Relaxed point defects in OsSSe (P213)

Each is one defect in a periodic cell, named by the atoms that it adds and removes. Nearby atoms may have rearranged, and its site needn't be the most stable one. Unless it was free, the lattice is the bulk crystal's, which may come from another functional.

One Os vacancy (Os35S36Se36, charge +3, atomic moments summing to 0.9 μB), relaxed in r2SCAN+rVV10:
107
Lattice="0 -5.7928 -11.5857 -11.5857 0 5.7928 -5.7928 11.5857 0" pbc="T T T"
S -3.589 -3.592 -9.382
Se -5.091 -0.705 -9.388
S -3.565 2.212 -9.365
Se -5.097 5.092 -9.383
Os -8.663 5.824 -8.765
Os -5.757 -2.973 -8.66
Os -2.839 0.037 -8.746
Os -5.735 2.838 -8.644
S -6.466 -5.128 -8.011
Se -7.997 -2.213 -7.993
Se -2.205 -2.214 -8.009
S -6.463 0.667 -8.019
Se -7.992 3.582 -8.004
S -6.477 6.466 -8.011
Se -9.385 -5.104 -6.459
S -10.908 -2.223 -6.474
S -5.111 -2.211 -6.477
Se -9.381 0.693 -6.485
Se -3.587 0.698 -6.499
S -10.902 3.564 -6.459
S -5.108 3.584 -6.485
Se -9.383 6.488 -6.493
Os -5.837 -0.049 -5.856
Os -5.843 5.753 -5.85
Os -2.943 -2.844 -5.756
Os -11.628 -0.059 -5.844
Os -2.943 2.95 -5.753
Os -11.633 5.736 -5.838
Os -8.738 -2.849 -5.732
Os -14.523 2.939 -5.738
Os -8.732 2.946 -5.745
Se -12.281 -3.594 -5.096
Se -6.483 -3.6 -5.105
S -13.796 -0.686 -5.12
S -8.01 -0.684 -5.118
S -2.221 -0.676 -5.133
Se -12.272 2.194 -5.096
Se -6.475 2.223 -5.139
S -13.8 5.102 -5.109
S -8.012 5.118 -5.124
Se -6.482 8 -5.1
S -9.363 -3.567 -3.565
Se -10.888 -0.696 -3.596
Se -5.088 -0.681 -3.593
S -9.365 2.236 -3.571
S -3.567 2.231 -3.586
Se -10.888 5.101 -3.591
Se -5.093 5.119 -3.606
S -9.349 8.016 -3.582
Os -8.613 0.064 -2.926
Os -2.851 0.06 -2.949
Os -5.741 2.855 -2.855
Os -8.637 5.847 -2.945
Os -14.433 5.854 -2.944
Os -11.53 -2.95 -2.846
Os -11.534 2.853 -2.846
Os -5.737 8.644 -2.848
Os -11.516 8.66 -2.83
S -6.502 0.772 -2.376
Se -7.978 -2.189 -2.194
S -12.259 0.679 -2.222
Se -13.786 3.593 -2.208
Se -7.998 3.6 -2.199
S -12.263 6.468 -2.222
S -6.468 6.472 -2.218
Se -7.984 9.39 -2.211
S -10.91 -2.219 -0.685
Se -9.377 0.702 -0.683
Se -3.58 0.684 -0.731
S -10.915 3.569 -0.677
S -5.123 3.572 -0.679
Se -9.361 6.448 -0.689
Se -15.178 6.489 -0.696
Se -3.584 6.478 -0.696
S -10.812 9.212 -0.712
S -5.107 9.365 -0.679
Os -11.642 -0.044 -0.055
Os -2.968 2.922 0.033
Os -11.633 5.734 -0.049
Os -5.838 5.74 -0.05
Os -8.725 8.732 0.045
Os -5.841 11.531 -0.046
Os -8.731 2.939 0.06
Os -14.505 8.767 0.064
Se -12.281 2.201 0.695
Se -6.509 2.202 0.68
S -13.797 5.116 0.677
S -8.006 5.115 0.686
Se -12.26 7.995 0.702
Se -6.462 7.987 0.693
S -8.012 10.907 0.666
S -8.17 -0.719 0.779
Se -10.928 -0.686 2.216
S -9.368 2.22 2.231
Se -10.886 5.091 2.2
S -15.149 8.01 2.233
S -9.351 8 2.226
Se -10.897 10.855 2.213
Os -14.426 5.84 2.844
Os -8.639 0.043 2.862
Os -11.535 2.842 2.947
Os -8.633 5.833 2.85
Os -11.521 8.638 2.944
S -12.256 0.683 3.578
Se -13.79 3.586 3.585
S -12.26 6.456 3.577
Se -13.776 9.371 3.605

One Os vacancy (Os35S36Se36, charge -2), relaxed in r2SCAN+rVV10:
107
Lattice="0 -5.7928 -11.5857 -11.5857 0 5.7928 -5.7928 11.5857 0" pbc="T T T"
S -3.588 -3.589 -9.381
Se -5.1 -0.705 -9.391
S -3.576 2.215 -9.371
Se -5.099 5.099 -9.388
Os -5.743 -2.94 -8.654
Os -2.852 0.05 -8.74
Os -8.655 5.844 -8.728
Os -5.74 2.85 -8.646
S -6.453 -5.148 -8.042
Se -7.989 -2.204 -7.995
Se -2.208 -2.205 -7.999
S -6.472 0.68 -8.01
Se -7.995 3.597 -8
S -6.479 6.471 -8.013
Se -9.388 -5.094 -6.488
S -10.909 -2.218 -6.474
S -5.115 -2.217 -6.476
Se -9.389 0.697 -6.495
Se -3.594 0.694 -6.489
S -10.909 3.576 -6.475
S -5.116 3.58 -6.478
Se -9.39 6.489 -6.493
Os -5.845 -0.047 -5.852
Os -11.639 -0.054 -5.843
Os -11.635 5.74 -5.836
Os -5.842 5.748 -5.845
Os -8.741 -2.849 -5.744
Os -2.949 -2.846 -5.744
Os -14.528 2.944 -5.746
Os -8.74 2.946 -5.749
Os -2.948 2.945 -5.745
Se -12.288 -3.597 -5.098
Se -6.492 -3.591 -5.1
S -13.806 -0.689 -5.112
S -8.012 -0.679 -5.118
S -2.218 -0.684 -5.109
Se -12.279 2.196 -5.097
Se -6.485 2.205 -5.109
S -13.8 5.111 -5.112
S -8.01 5.111 -5.113
Se -6.492 7.994 -5.096
S -9.368 -3.576 -3.573
Se -10.89 -0.7 -3.591
Se -5.12 -0.668 -3.56
S -9.369 2.21 -3.577
S -3.576 2.218 -3.575
Se -10.891 5.091 -3.595
Se -5.096 5.101 -3.592
S -9.376 8.008 -3.578
Os -8.637 0.045 -2.966
Os -2.842 0.06 -2.935
Os -5.747 2.853 -2.878
Os -14.43 5.838 -2.944
Os -8.642 5.837 -2.945
Os -11.539 -2.947 -2.848
Os -11.537 2.841 -2.846
Os -11.539 8.621 -2.844
Os -5.747 8.641 -2.847
S -6.465 0.7 -2.252
Se -7.986 -2.192 -2.192
S -12.264 0.675 -2.214
Se -13.785 3.591 -2.2
Se -7.99 3.591 -2.2
S -12.262 6.472 -2.215
S -6.474 6.475 -2.215
Se -7.998 9.387 -2.198
S -10.91 -2.216 -0.679
Se -9.352 0.676 -0.67
Se -3.632 0.674 -0.694
S -5.147 3.543 -0.665
S -10.903 3.575 -0.681
Se -15.176 6.494 -0.701
Se -9.38 6.479 -0.692
Se -3.592 6.485 -0.697
S -10.891 9.342 -0.671
S -5.111 9.371 -0.68
Os -5.84 5.749 -0.05
Os -11.642 -0.05 -0.049
Os -2.936 2.934 0.045
Os -11.636 5.736 -0.05
Os -14.554 8.743 0.05
Os -8.737 8.715 0.043
Os -5.839 11.536 -0.048
Os -8.729 2.952 0.058
S -8.044 10.923 0.649
S -8.044 -0.672 0.701
Se -12.283 2.2 0.696
Se -6.484 2.156 0.67
S -13.802 5.115 0.679
S -8.009 5.106 0.677
Se -12.254 8.029 0.677
Se -6.488 7.991 0.696
Se -10.902 -0.692 2.207
S -9.367 2.216 2.219
Se -10.889 5.095 2.199
S -15.163 8.008 2.213
S -9.368 8.01 2.215
Se -10.913 10.89 2.162
Os -14.433 5.842 2.846
Os -8.64 5.842 2.846
Os -8.663 0.044 2.851
Os -11.538 2.848 2.944
Os -11.528 8.647 2.96
S -12.27 0.68 3.576
Se -13.789 3.592 3.595
S -12.266 6.474 3.572
Se -13.786 9.389 3.59
